Relaxed structures from a DFT study of interstitial H in amorphous In-Ga-Zn oxide (In:Ga:Zn = 1:4:1)

They can include metastable forms and reference structures, such as a clean host or a free molecule. Learned potentials proposed many of the starting structures, and made any amorphous part.

A periodic cell (Ga48HIn12O102Zn12, charge +1), relaxed in HSE06:
175
Lattice="13.0809 0 0 0 13.0809 0 0 0 13.0809" pbc="T T T"
O 5.497 1.351 0.022
O 4.377 8.425 0.159
Ga 1.252 11.011 0.242
O 9.177 1.914 0.432
O 2.162 12.607 0.576
O 12.79 1.854 0.664
O 9.291 8.579 0.662
O 1.416 7.15 0.779
O 3.353 3.727 1.045
Ga 4.909 4.707 1.093
O 7.949 12.848 1.198
O 9.301 5.116 1.337
O 4.687 11.299 1.292
Zn 6.598 11.447 1.427
O 6.446 3.848 1.454
O 12.471 5.728 1.511
O 11.842 8.421 1.485
Ga 11.333 12.132 1.473
In 6.789 1.728 1.553
O 12.995 11.485 1.556
O 1.927 9.95 1.69
Ga 4.944 7.929 1.8
O 6.752 8.242 1.832
Ga 9.88 1.999 2.159
Ga 10.931 5.039 2.221
O 4.537 6.17 2.21
Ga 0.309 7.285 2.246
Ga 10.239 9.087 2.177
Ga 1.915 13.07 2.322
Ga 12.864 2.312 2.398
Ga 3.494 10.525 2.442
O 10.312 10.873 2.377
O 10.596 0.387 2.495
O 3.279 1.266 2.455
O 11.213 3.211 2.505
Ga 2.835 3.017 2.648
Zn 7.829 4.496 2.6
Zn 8.941 12.174 2.818
O 8.327 2.506 2.958
Zn 0.328 10.161 2.957
O 1.085 3.415 3.054
O 0.434 0.696 3.177
O 4.293 9.024 3.184
O 6.081 0.822 3.269
O 7.223 10.78 3.275
Ga 7.408 8.933 3.376
O 3.044 12.011 3.469
O 1.744 6.311 3.574
O 9.192 8.54 3.571
Ga 3.501 5.759 3.722
O 0.158 8.356 3.735
Ga 4.404 0.278 3.771
O 10.753 5.721 3.925
O 3.718 3.929 3.991
O 7.784 5.675 4.07
Zn 9.256 6.868 4.474
Zn 7.423 1.682 4.563
Zn 0.764 4.564 4.58
O 0.056 11.219 4.613
O 8.488 12.714 4.641
Ga 0.034 13.056 4.848
O 6.374 3.3 5.049
O 6.616 8.572 5.015
Ga 7.08 11.522 4.992
O 4.407 6.507 5.134
Ga 1.122 7.509 5.101
O 3.918 1.296 5.241
In 4.493 8.615 5.235
O 12.247 3.534 5.292
O 5.425 12.206 5.265
O 11.518 0.657 5.482
Ga 7.438 4.7 5.545
Ga 10.916 4.733 5.474
Ga 4.649 2.95 5.576
Ga 9.777 0.326 5.779
O 2.499 8.588 5.753
O 0.976 5.877 5.974
O 1.065 0.822 6.132
O 8.713 1.762 6.105
O 9.206 4.387 6.228
Ga 0.185 10.287 6.176
O 8.976 7.431 6.381
O 7.817 10.564 6.452
Ga 4.789 0.233 6.623
Ga 7.634 8.702 6.57
O 0.172 8.504 6.677
O 3.786 4.088 6.789
Ga 4.625 5.721 6.777
O 11.491 5.921 6.775
In 12.586 2.161 6.859
O 6.467 5.46 6.918
O 4.716 9.736 6.999
O 1.498 11.196 7.078
O 5.357 1.847 7.256
O 11.804 10.586 7.282
Ga 9.228 2.929 7.438
O 9.767 12.567 7.437
Ga 3.239 10.718 7.51
Ga 0.148 5.571 7.63
Ga 10.177 6.799 7.658
Zn 2.008 8.218 7.662
O 3.571 12.497 7.667
O 0.594 3.771 7.817
Ga 1.603 13.014 7.76
Ga 8.217 11.685 7.912
O 4.087 6.86 8.074
Ga 11.426 12.089 8.126
O 6.825 12.806 8.132
O 12.625 0.416 8.197
O 10.867 2.551 8.171
O 6.942 8.148 8.197
In 2.555 3.393 8.31
Zn 12.157 8.999 8.341
Ga 6.645 1.51 8.501
O 7.861 2.908 8.623
In 7.4 6.156 8.614
O 1.562 6.602 8.638
O 10.412 8.277 8.737
O 2.142 1.473 8.756
O 9.38 5.673 8.906
In 4.976 8.673 8.861
O 2.867 9.578 8.961
O 12.305 6.118 9.24
O 8.624 10.636 9.345
Ga 3.184 6.319 9.746
O 1.618 12.196 9.747
In 11.38 1.263 9.805
O 0.343 9.004 9.8
O 3.205 4.461 9.945
O 11.142 12.191 9.94
Ga 9.443 9.092 10.036
O 6.444 5.288 10.138
H 4.954 11.136 10.063
Ga 0.486 7.18 10.209
O 5.419 10.292 10.213
O 6.101 1.847 10.257
Zn 7.112 3.506 10.405
Ga 1.509 10.414 10.361
Ga 1.714 0.844 10.453
In 10.858 5.439 10.482
O 4.617 7.4 10.531
O 0.053 1.649 10.85
In 7.337 10.758 10.98
O 9.774 1.324 11.101
O 8.002 8.742 11.123
O 2.034 6.82 11.191
O 10.752 9.58 11.271
Ga 5.984 0.55 11.525
Ga 5.696 6.28 11.483
Ga 11.494 11.265 11.455
O 7.628 12.722 11.53
O 4.662 12.348 11.568
O 2.77 1.713 11.681
O 11.32 3.724 11.665
O 8.438 4.091 11.729
O 9.816 6.542 11.838
O 12.469 6.765 11.771
O 0.165 10.97 11.816
Ga 9.731 2.867 12.044
In 3.054 3.748 11.958
O 2.491 10.04 11.963
Ga 12.926 2.813 12.253
O 1.013 4.242 12.323
O 4.652 5.088 12.39
In 4.54 10.416 12.455
Ga 9.039 0.17 12.633
Zn 2.597 8.056 12.602
O 7.036 6.681 12.733
In 11.039 8.041 12.658
Ga 8.564 5.611 12.787
O 10.583 12.189 12.824
O 6.719 10.18 12.914
Zn 3.696 0.485 12.967
Ga 0.479 5.857 12.975
Ga 7.585 8.501 13.076

A periodic cell (Ga48HIn12O102Zn12, charge +1), relaxed in r2SCAN:
175
Lattice="13.0809 0 0 0 13.0809 0 0 0 13.0809" pbc="T T T"
O 5.523 1.376 0.086
O 4.367 8.473 0.142
Ga 1.263 11.011 0.206
Zn 4.02 0.141 0.491
O 9.128 1.909 0.478
O 2.163 12.615 0.572
O 12.783 1.801 0.68
O 9.305 8.555 0.661
O 1.454 7.125 0.756
O 3.378 3.66 1.003
Ga 4.926 4.68 1.087
O 4.664 11.368 1.214
O 7.949 12.82 1.205
O 9.305 5.115 1.324
Zn 6.617 11.388 1.391
O 6.483 3.865 1.455
O 12.491 5.722 1.475
O 11.882 8.448 1.457
Ga 11.356 12.161 1.471
In 6.864 1.744 1.582
O 13.045 11.554 1.587
O 1.909 9.92 1.653
Ga 4.955 7.923 1.757
O 6.769 8.218 1.816
Ga 9.889 2.006 2.193
Ga 10.944 5.06 2.192
O 4.524 6.16 2.171
Ga 0.342 7.269 2.222
Ga 10.266 9.085 2.164
Ga 1.815 13 2.327
O 3.269 1.186 2.424
Ga 12.862 2.317 2.408
Ga 3.489 10.504 2.378
O 10.345 10.877 2.366
O 10.601 0.39 2.522
O 11.222 3.23 2.493
Ga 2.851 2.96 2.615
Zn 7.848 4.528 2.604
Zn 8.954 12.155 2.813
Zn 0.31 10.137 2.93
O 8.35 2.533 3.017
O 1.11 3.409 3.029
O 4.323 9.04 3.143
O 0.405 0.714 3.21
O 7.225 10.766 3.24
O 6.06 0.824 3.274
Ga 7.422 8.91 3.359
O 3.02 11.963 3.45
O 1.738 6.292 3.545
O 9.216 8.553 3.568
Ga 3.502 5.742 3.694
O 0.153 8.341 3.717
Ga 4.391 0.228 3.811
O 3.738 3.901 3.939
O 10.759 5.735 3.899
O 7.768 5.719 4.054
Zn 9.27 6.878 4.471
Zn 7.395 1.675 4.578
Zn 0.778 4.55 4.559
O 0.002 11.195 4.591
O 8.464 12.727 4.623
Ga 13.043 13.029 4.846
O 6.361 3.3 5.048
O 6.623 8.566 5
Ga 7.069 11.508 4.955
O 4.417 6.505 5.095
Ga 1.115 7.493 5.086
In 4.5 8.631 5.217
O 3.93 1.27 5.267
O 12.252 3.523 5.261
O 5.405 12.175 5.25
Ga 10.917 4.728 5.441
O 11.47 0.679 5.479
Ga 7.415 4.722 5.518
Ga 4.628 2.948 5.562
O 2.502 8.565 5.72
Ga 9.733 0.342 5.791
O 0.992 5.854 5.958
O 1.028 0.797 6.102
O 8.659 1.771 6.135
O 9.191 4.405 6.187
Ga 0.213 10.272 6.162
O 8.976 7.429 6.367
O 7.804 10.564 6.422
Ga 7.626 8.699 6.568
Ga 4.893 0.216 6.673
O 3.743 4.124 6.73
O 11.497 5.919 6.742
O 0.177 8.486 6.669
Ga 4.611 5.75 6.759
In 12.563 2.164 6.869
O 6.452 5.468 6.904
O 4.742 9.713 7.018
O 1.581 11.185 6.971
O 5.261 1.912 7.314
O 11.855 10.602 7.303
Ga 9.189 2.982 7.433
O 9.732 12.572 7.443
Ga 0.147 5.555 7.609
Ga 10.181 6.788 7.642
Zn 2.063 8.185 7.628
Ga 3.293 10.711 7.552
Ga 1.69 12.986 7.639
O 3.611 12.502 7.672
O 0.596 3.758 7.811
Ga 8.16 11.699 7.877
O 6.761 12.876 7.955
O 4.089 6.886 8.071
Ga 11.402 12.093 8.136
O 12.535 0.469 8.217
O 10.826 2.64 8.184
O 6.964 8.156 8.206
In 2.577 3.354 8.267
Zn 12.164 8.981 8.327
Ga 6.603 1.564 8.502
O 7.825 2.95 8.635
In 7.399 6.156 8.607
O 1.562 6.588 8.626
O 2.063 1.442 8.687
O 10.413 8.271 8.721
O 9.382 5.633 8.871
In 5.006 8.715 8.95
O 2.812 9.552 8.953
O 12.294 6.084 9.216
O 8.595 10.646 9.299
O 1.529 12.133 9.638
Ga 3.176 6.289 9.728
In 11.259 1.287 9.787
O 0.293 8.968 9.828
O 3.212 4.419 9.925
O 11.067 12.202 9.946
Ga 9.433 9.105 10.009
O 6.418 5.291 10.127
Ga 0.47 7.144 10.192
Ga 1.499 0.762 10.317
O 6.069 1.855 10.28
O 5.369 10.229 10.301
Ga 1.485 10.37 10.316
Zn 7.078 3.516 10.431
In 10.838 5.41 10.468
O 4.546 7.363 10.564
O 13.043 1.628 10.862
In 7.25 10.717 10.903
O 9.679 1.333 11.122
O 8.016 8.714 11.105
O 2.001 6.732 11.207
O 10.743 9.591 11.251
H 3.495 1.033 11.468
O 2.736 1.659 11.458
Ga 5.686 6.286 11.482
Ga 11.469 11.28 11.452
O 7.573 12.694 11.525
Ga 5.956 0.553 11.56
O 11.28 3.702 11.702
O 8.398 4.103 11.739
O 4.494 12.535 11.687
O 9.798 6.54 11.815
O 12.452 6.72 11.75
O 0.147 11.018 11.802
In 3.056 3.757 11.942
O 2.443 10.014 11.93
Ga 9.673 2.87 12.089
In 4.528 10.425 12.237
Ga 12.864 2.789 12.281
O 1.009 4.177 12.315
O 4.673 5.055 12.38
Ga 8.992 0.14 12.636
Zn 2.617 8.036 12.562
In 11.046 8.037 12.629
O 7.015 6.69 12.736
Ga 8.548 5.631 12.787
O 10.578 12.214 12.832
Ga 0.519 5.843 12.928
O 6.736 10.183 12.916
Ga 7.598 8.515 13.05

A periodic cell (Ga48HIn12O102Zn12, charge +1), relaxed in HSE06:
175
Lattice="13.0809 0 0 0 13.0809 0 0 0 13.0809" pbc="T T T"
O 5.532 1.346 0.089
O 4.338 8.48 0.155
Ga 1.248 11.048 0.214
Zn 4.019 0.114 0.461
O 9.152 1.894 0.458
O 2.149 12.642 0.616
O 12.769 1.836 0.653
O 9.287 8.541 0.651
O 1.418 7.133 0.771
O 3.362 3.664 1.011
Ga 4.912 4.675 1.097
O 4.666 11.359 1.194
O 7.941 12.824 1.193
O 9.302 5.106 1.333
Zn 6.622 11.376 1.373
O 6.454 3.846 1.481
O 12.477 5.702 1.486
O 11.835 8.4 1.462
O 12.976 11.471 1.533
Ga 11.317 12.122 1.45
In 6.851 1.734 1.587
O 1.919 9.962 1.66
Ga 4.939 7.92 1.758
O 6.75 8.21 1.81
Ga 9.896 1.987 2.173
Ga 10.935 5.034 2.207
O 4.51 6.158 2.176
Ga 0.289 7.269 2.217
Ga 10.234 9.067 2.158
O 10.299 10.855 2.346
Ga 12.871 2.304 2.384
Ga 3.506 10.51 2.374
Ga 1.892 13.038 2.375
O 10.599 0.369 2.498
O 3.308 1.214 2.467
O 11.225 3.206 2.498
Ga 2.857 2.977 2.636
Zn 7.842 4.512 2.606
Zn 8.94 12.157 2.804
Zn 0.323 10.146 2.931
O 8.355 2.515 2.988
O 1.108 3.38 3.045
O 4.324 9.043 3.144
O 0.414 0.688 3.183
O 7.21 10.756 3.238
O 6.087 0.823 3.284
Ga 7.398 8.902 3.353
O 3.078 11.973 3.457
O 1.736 6.269 3.567
O 9.187 8.534 3.556
Ga 3.502 5.741 3.711
O 0.16 8.338 3.707
Ga 4.431 0.236 3.842
O 10.747 5.714 3.911
O 3.735 3.907 3.964
O 7.766 5.699 4.064
Zn 9.26 6.87 4.472
Zn 7.413 1.691 4.574
Zn 0.767 4.553 4.562
O 0.028 11.206 4.589
O 8.486 12.699 4.624
Ga 13.048 13.037 4.836
O 6.608 8.57 4.998
Ga 7.088 11.495 4.952
O 6.365 3.301 5.068
O 4.414 6.505 5.112
Ga 1.116 7.489 5.078
In 4.491 8.625 5.215
O 3.956 1.264 5.295
O 12.245 3.535 5.292
O 5.441 12.185 5.264
O 11.48 0.676 5.471
Ga 7.412 4.724 5.535
Ga 10.91 4.734 5.467
Ga 4.645 2.938 5.604
O 2.504 8.553 5.71
Ga 9.748 0.324 5.778
O 0.965 5.868 5.968
O 1.022 0.801 6.103
O 8.683 1.757 6.119
O 9.185 4.395 6.202
Ga 0.248 10.29 6.159
O 8.963 7.435 6.369
O 7.801 10.553 6.427
Ga 7.608 8.693 6.565
Ga 4.937 0.208 6.694
O 0.191 8.51 6.661
O 3.758 4.115 6.766
Ga 4.609 5.749 6.773
O 11.477 5.933 6.76
In 12.564 2.169 6.874
O 6.449 5.469 6.918
O 1.628 11.205 6.937
O 4.733 9.693 7.017
O 5.303 1.903 7.317
O 11.906 10.637 7.303
Ga 9.192 2.958 7.424
O 9.742 12.548 7.423
Ga 0.132 5.57 7.619
Ga 10.17 6.819 7.648
Zn 2.066 8.183 7.623
Ga 3.311 10.715 7.563
Ga 1.744 13 7.611
O 3.645 12.501 7.681
O 0.583 3.774 7.82
Ga 8.171 11.69 7.872
O 6.778 12.869 7.96
O 4.069 6.883 8.077
Ga 11.415 12.114 8.129
O 12.521 0.5 8.22
O 10.823 2.636 8.179
O 6.941 8.145 8.198
In 2.549 3.388 8.283
Zn 12.178 9.002 8.312
Ga 6.62 1.55 8.52
O 7.849 2.921 8.642
In 7.392 6.164 8.612
O 1.549 6.599 8.638
O 2.08 1.462 8.663
O 10.416 8.312 8.702
O 9.372 5.685 8.89
In 4.994 8.702 8.949
O 2.813 9.56 8.95
O 12.286 6.109 9.227
O 8.588 10.655 9.307
O 1.545 12.152 9.611
Ga 3.158 6.302 9.741
In 11.258 1.294 9.783
O 0.298 8.99 9.827
O 3.182 4.434 9.942
O 11.078 12.208 9.935
Ga 9.455 9.134 10.009
O 6.427 5.28 10.121
Ga 0.464 7.17 10.199
Ga 1.494 0.779 10.282
O 6.085 1.838 10.288
O 5.373 10.196 10.308
Ga 1.484 10.397 10.317
Zn 7.09 3.508 10.425
In 10.838 5.423 10.461
O 4.559 7.34 10.556
O 13.047 1.648 10.838
In 7.243 10.701 10.9
O 9.68 1.331 11.105
O 8.046 8.725 11.103
O 1.992 6.768 11.212
O 10.764 9.594 11.259
H 3.495 1.069 11.437
O 2.731 1.677 11.434
Ga 11.481 11.289 11.441
Ga 5.684 6.257 11.477
O 7.57 12.671 11.524
Ga 5.961 0.535 11.562
O 11.271 3.703 11.662
O 4.501 12.517 11.675
O 8.388 4.085 11.763
O 9.809 6.515 11.83
O 12.447 6.739 11.758
O 0.166 11.074 11.776
O 2.434 10.04 11.936
In 3.04 3.767 11.953
Ga 9.676 2.862 12.073
In 4.521 10.409 12.229
Ga 12.861 2.808 12.253
O 1.002 4.197 12.313
O 4.674 5.033 12.386
Ga 8.988 0.137 12.622
In 11.024 8.033 12.627
Zn 2.578 8.065 12.59
O 7.021 6.682 12.715
Ga 8.55 5.618 12.793
O 10.56 12.202 12.81
Ga 0.496 5.853 12.937
O 6.725 10.163 12.903
Ga 7.59 8.503 13.036

A periodic cell (Ga48HIn12O102Zn12, charge +1), relaxed in r2SCAN:
175
Lattice="13.0809 0 0 0 13.0809 0 0 0 13.0809" pbc="T T T"
O 5.456 1.357 0.034
O 4.376 8.415 0.115
Ga 1.222 11.013 0.247
O 9.148 1.9 0.448
O 2.112 12.628 0.597
O 12.741 1.818 0.668
O 9.292 8.536 0.656
O 1.418 7.159 0.782
O 3.342 3.701 1.065
Ga 4.903 4.683 1.111
O 4.636 11.306 1.143
O 7.895 12.844 1.189
O 9.293 5.099 1.328
Zn 6.543 11.426 1.358
O 6.439 3.823 1.473
O 12.476 5.725 1.492
O 11.845 8.437 1.467
Ga 11.307 12.14 1.477
In 6.75 1.698 1.585
O 12.961 11.469 1.573
O 1.9 9.939 1.687
Ga 4.943 7.922 1.756
O 6.757 8.215 1.809
Ga 9.863 1.995 2.172
Ga 10.933 5.044 2.195
O 4.532 6.162 2.207
Ga 0.274 7.31 2.221
Ga 10.231 9.084 2.164
Ga 12.849 2.311 2.399
Ga 3.508 10.518 2.352
O 10.271 10.874 2.363
Ga 1.919 13.057 2.357
O 10.567 0.379 2.526
O 11.197 3.215 2.511
O 3.271 1.255 2.562
Zn 7.832 4.482 2.592
Ga 2.824 3.01 2.675
Zn 8.89 12.167 2.79
O 8.312 2.499 2.988
Zn 0.333 10.168 2.977
O 1.068 3.42 3.053
O 4.317 9.04 3.14
O 0.416 0.691 3.18
O 7.184 10.785 3.232
O 6.061 0.789 3.329
Ga 7.39 8.932 3.344
O 3.067 11.965 3.461
O 1.738 6.307 3.574
O 9.179 8.562 3.57
Ga 3.503 5.759 3.726
O 0.134 8.359 3.734
Ga 4.385 0.238 3.864
O 10.74 5.767 3.882
O 3.712 3.919 4.022
O 7.744 5.683 4.042
Zn 9.219 6.874 4.439
Zn 7.412 1.671 4.579
Zn 0.775 4.612 4.554
O 0.121 11.226 4.649
O 8.458 12.721 4.629
Ga 0.003 13.065 4.845
O 6.61 8.579 4.997
Ga 7.074 11.489 4.959
O 6.356 3.272 5.077
O 4.381 6.544 5.136
Ga 1.124 7.524 5.088
O 12.242 3.59 5.246
In 4.491 8.67 5.215
O 5.412 12.13 5.331
O 3.979 1.212 5.393
Ga 10.906 4.788 5.431
O 11.486 0.703 5.454
Ga 7.404 4.707 5.521
Ga 4.626 2.933 5.622
O 2.483 8.67 5.704
Ga 9.753 0.337 5.759
O 1.013 5.895 5.989
O 1.012 0.868 6.134
O 8.687 1.765 6.147
O 9.195 4.414 6.182
Ga 0.439 10.322 6.211
O 8.977 7.414 6.346
O 7.807 10.544 6.43
Ga 7.628 8.674 6.559
Ga 5.074 0.224 6.736
O 11.509 5.957 6.736
O 0.246 8.538 6.706
In 12.532 2.224 6.816
O 3.749 4.115 6.782
Ga 4.599 5.75 6.777
O 6.441 5.465 6.904
O 1.793 11.398 6.955
O 4.739 9.691 7.056
O 5.316 1.936 7.378
Ga 9.231 2.994 7.422
O 12.118 10.694 7.39
O 9.772 12.51 7.384
Ga 0.151 5.571 7.627
Ga 10.196 6.829 7.639
Zn 2.13 8.135 7.629
Ga 3.337 10.702 7.667
O 0.588 3.76 7.827
Ga 1.348 13.052 7.804
Ga 8.189 11.683 7.863
O 6.85 12.936 7.927
O 4.045 12.393 8.044
O 4.039 6.905 8.063
O 12.57 0.466 8.201
O 10.857 2.602 8.173
O 6.988 8.111 8.199
Ga 11.391 12.096 8.161
In 2.561 3.337 8.3
Zn 12.2 8.993 8.319
Ga 6.706 1.629 8.515
O 7.883 3.038 8.64
In 7.425 6.102 8.607
O 2.201 1.379 8.737
O 1.553 6.584 8.659
O 10.409 8.358 8.655
O 9.418 5.67 8.873
In 5.051 8.65 8.957
O 2.765 9.546 8.989
H 4.322 12.506 8.969
O 12.274 6.131 9.21
O 8.604 10.669 9.308
O 1.558 12.17 9.697
In 11.335 1.324 9.835
Ga 3.153 6.274 9.764
O 3.198 4.413 9.943
O 0.262 8.981 9.876
Ga 9.432 9.109 9.999
O 11.082 12.244 9.957
O 6.422 5.285 10.14
Ga 0.462 7.161 10.214
O 6.146 1.858 10.274
O 5.372 10.184 10.271
Ga 1.451 10.379 10.366
Ga 1.713 0.804 10.468
Zn 7.09 3.527 10.482
In 10.855 5.409 10.481
O 4.546 7.327 10.559
O 0.056 1.633 10.836
In 7.239 10.715 10.902
O 9.684 1.341 11.084
O 8.015 8.706 11.086
O 1.989 6.755 11.232
O 10.732 9.604 11.249
Ga 5.954 0.545 11.536
Ga 5.677 6.266 11.503
Ga 11.455 11.292 11.46
O 4.561 12.437 11.497
O 7.58 12.693 11.505
O 11.317 3.664 11.635
O 2.741 1.681 11.698
O 8.439 4.113 11.739
O 9.801 6.544 11.812
O 12.442 6.718 11.763
O 0.134 11.036 11.811
In 3.057 3.712 11.971
O 2.426 10.027 11.965
Ga 9.706 2.864 12.074
In 4.53 10.403 12.241
Ga 12.93 2.782 12.263
O 1.011 4.21 12.334
O 4.67 5.031 12.397
Ga 8.977 0.155 12.617
In 11.037 8.046 12.625
Zn 2.592 8.052 12.593
O 7.018 6.681 12.738
Ga 8.558 5.638 12.792
O 10.547 12.215 12.828
O 6.748 10.178 12.904
Zn 3.684 0.42 12.983
Ga 0.514 5.855 12.952
Ga 7.588 8.509 13.043

A periodic cell (Ga48HIn12O102Zn12, charge +1), relaxed in HSE06:
175
Lattice="13.0809 0 0 0 13.0809 0 0 0 13.0809" pbc="T T T"
O 5.468 1.331 0.038
O 4.352 8.42 0.128
Ga 1.222 11.04 0.249
O 9.186 1.885 0.428
O 12.739 1.853 0.646
O 9.276 8.535 0.644
O 2.114 12.648 0.613
O 1.383 7.169 0.792
O 3.333 3.696 1.073
Ga 4.89 4.675 1.119
O 4.643 11.291 1.13
O 7.891 12.852 1.182
O 9.283 5.098 1.342
Zn 6.551 11.417 1.342
O 6.413 3.806 1.497
O 12.452 5.725 1.495
O 11.802 8.421 1.46
O 12.931 11.432 1.546
Ga 11.291 12.12 1.465
In 6.733 1.689 1.593
O 1.909 9.974 1.689
Ga 4.931 7.917 1.758
O 6.742 8.21 1.803
Ga 9.871 1.983 2.155
Ga 10.921 5.028 2.21
O 4.527 6.156 2.212
Ga 0.209 7.329 2.197
Ga 10.198 9.081 2.155
Ga 3.524 10.521 2.349
O 10.247 10.865 2.346
Ga 12.86 2.31 2.378
Ga 1.963 13.076 2.372
O 10.57 0.367 2.508
O 11.2 3.202 2.508
O 3.291 1.273 2.601
Zn 7.821 4.47 2.599
Ga 2.828 3.021 2.694
Zn 8.885 12.173 2.782
O 8.315 2.483 2.96
Zn 0.353 10.181 2.98
O 1.07 3.406 3.062
O 4.319 9.04 3.142
O 0.43 0.684 3.158
O 7.177 10.778 3.231
O 6.071 0.793 3.338
Ga 7.369 8.929 3.338
O 3.104 11.973 3.456
O 1.761 6.283 3.606
O 9.154 8.548 3.554
Ga 3.521 5.752 3.748
O 0.146 8.353 3.718
Ga 4.405 0.245 3.888
O 10.728 5.751 3.895
O 3.719 3.917 4.041
O 7.745 5.661 4.061
Zn 9.209 6.871 4.441
Zn 7.425 1.685 4.572
Zn 0.772 4.619 4.557
O 0.141 11.24 4.645
O 8.475 12.698 4.628
Ga 0.008 13.078 4.829
O 6.599 8.587 4.996
Ga 7.085 11.483 4.955
O 6.363 3.272 5.104
Ga 1.138 7.517 5.068
O 4.4 6.538 5.154
In 4.487 8.658 5.214
O 12.237 3.602 5.268
O 5.439 12.142 5.34
O 11.494 0.697 5.446
O 3.996 1.207 5.416
Ga 7.406 4.706 5.546
Ga 10.901 4.794 5.454
Ga 9.766 0.322 5.746
Ga 4.64 2.923 5.653
O 2.49 8.651 5.692
O 0.982 5.913 5.999
O 1.004 0.879 6.126
O 8.709 1.752 6.125
O 9.195 4.402 6.201
Ga 0.442 10.34 6.208
O 8.966 7.425 6.351
O 7.804 10.539 6.431
Ga 7.611 8.675 6.557
O 0.26 8.563 6.696
Ga 5.093 0.216 6.751
In 12.536 2.227 6.811
O 3.765 4.106 6.811
Ga 4.605 5.746 6.796
O 11.489 5.964 6.759
O 6.445 5.46 6.929
O 1.798 11.411 6.953
O 4.717 9.677 7.053
O 5.343 1.922 7.384
Ga 9.236 2.964 7.412
O 12.122 10.709 7.377
O 9.779 12.496 7.37
Ga 0.14 5.583 7.635
Ga 10.181 6.852 7.645
Zn 2.123 8.134 7.62
Ga 3.335 10.707 7.666
O 0.581 3.771 7.824
Ga 1.35 13.065 7.792
Ga 8.198 11.677 7.858
O 6.865 12.926 7.934
O 4.025 6.899 8.07
Ga 11.398 12.106 8.149
O 4.065 12.383 8.052
O 12.577 0.468 8.191
O 10.862 2.576 8.159
O 6.958 8.109 8.189
In 2.54 3.36 8.309
Zn 12.212 9.009 8.304
Ga 6.716 1.608 8.531
O 7.91 2.996 8.645
In 7.415 6.126 8.621
O 10.416 8.38 8.649
O 2.199 1.397 8.72
O 1.542 6.594 8.669
O 9.403 5.718 8.896
In 5.028 8.646 8.956
O 2.763 9.557 8.984
H 4.329 12.493 8.976
O 12.273 6.14 9.225
O 8.597 10.676 9.312
O 1.567 12.188 9.688
In 11.342 1.32 9.824
Ga 3.135 6.282 9.775
O 0.267 9 9.872
O 11.102 12.246 9.945
O 3.167 4.422 9.955
Ga 9.451 9.137 9.997
O 6.434 5.277 10.138
Ga 0.456 7.184 10.219
O 6.167 1.841 10.285
O 5.377 10.15 10.287
Ga 1.708 0.825 10.445
Ga 1.454 10.397 10.367
Zn 7.109 3.52 10.469
In 10.854 5.427 10.479
O 4.554 7.304 10.55
O 0.054 1.657 10.816
In 7.234 10.7 10.9
O 9.699 1.337 11.067
O 8.043 8.716 11.082
O 1.978 6.781 11.235
O 10.747 9.61 11.253
Ga 5.97 0.53 11.542
Ga 5.671 6.239 11.499
Ga 11.468 11.299 11.453
O 4.579 12.424 11.49
O 7.588 12.67 11.509
O 11.309 3.677 11.608
O 2.739 1.694 11.677
O 8.431 4.093 11.763
O 9.809 6.52 11.834
O 12.435 6.742 11.769
O 0.148 11.067 11.8
In 3.042 3.716 11.98
O 2.424 10.046 11.966
Ga 9.714 2.856 12.055
Ga 12.922 2.805 12.24
In 4.527 10.393 12.241
O 1.005 4.228 12.336
O 4.665 5.014 12.404
Ga 8.983 0.151 12.611
In 11.011 8.047 12.619
Zn 2.565 8.071 12.613
O 7.021 6.674 12.717
Ga 8.556 5.622 12.8
O 10.545 12.207 12.816
Zn 3.68 0.417 12.945
O 6.742 10.161 12.891
Ga 0.495 5.866 12.955
Ga 7.58 8.499 13.03
